Relaxed surfaces of Nb12O13Ta6Bi4 (P4/mmm)

Miller indices refer to the conventional cell with roughly a = 4.2 Å, c = 30.6 Å. A slab's termination, or an adsorbate's site, needn't be the most stable one. Unless it was free, the lattice is the bulk crystal's, which may come from another functional.

A (001) slab (4 Bi, 12 Nb, 13 O and 6 Ta atoms), relaxed in PBEsol with the first 23 atoms held:
35
Lattice="4.196 0 0 0 4.196 0 0 0 42.9801" pbc="T T F"
Bi 2.098 2.098 11.97
Bi 0 0 14.553
Ta 2.098 0 16.703
Ta 0 2.098 16.703
O 2.098 2.098 16.791
O 2.098 0 18.742
O 0 2.098 18.742
Nb 0 0 18.759
O 2.098 2.098 20.833
Nb 2.098 0 20.863
Nb 0 2.098 20.863
Nb 0 0 22.941
O 2.098 0 22.947
O 0 2.098 22.947
Nb 2.098 0 25.041
Nb 0 2.098 25.041
O 2.098 2.098 25.041
Nb 0 0 27.142
O 2.098 0 27.135
O 0 2.098 27.135
Nb 2.098 0 29.22
Nb 0 2.098 29.22
O 2.098 2.098 29.25
Bi 2.098 2.098 7.455
Nb 0 0 7.947
Ta 2.098 0 9.722
Ta 0 2.098 9.722
Nb 0 0 11.553
Nb 0 0 31.305
O 2.098 0 31.338
O 0 2.098 31.338
O 2.098 2.098 33.273
Ta 2.098 0 33.393
Ta 0 2.098 33.393
Bi 0 0 35.581
